Relaxed crystal structures

Ta3Mn2 (P4/mmm), relaxed in r2SCAN:
{"group": "P4/mmm", "cell": {"a": 3.068, "c": 15.88}, "sites": [["Ta", "1a", 0, 0, 0], ["Ta", "1d", 0.5, 0.5, 0.5], ["Ta", "2g", 0, 0, 0.1907], ["Ta", "2g", 0, 0, 0.3817], ["Mn", "2h", 0.5, 0.5, 0.0957], ["Mn", "2h", 0.5, 0.5, 0.2872]]}

W3Mn2 (P4/mmm), relaxed in r2SCAN:
{"group": "P4/mmm", "cell": {"a": 3.092, "c": 15.028}, "sites": [["W", "1a", 0, 0, 0], ["W", "1d", 0.5, 0.5, 0.5], ["W", "2g", 0, 0, 0.1951], ["W", "2g", 0, 0, 0.3943], ["Mn", "2h", 0.5, 0.5, 0.098], ["Mn", "2h", 0.5, 0.5, 0.2946]]}

Ta3Mn2 (I4/mmm), relaxed in r2SCAN:
{"group": "I4/mmm", "cell": {"a": 3.071, "c": 15.839}, "sites": [["Ta", "2a", 0, 0, 0], ["Ta", "4e", 0, 0, 0.1911], ["Mn", "4e", 0, 0, 0.4039]]}
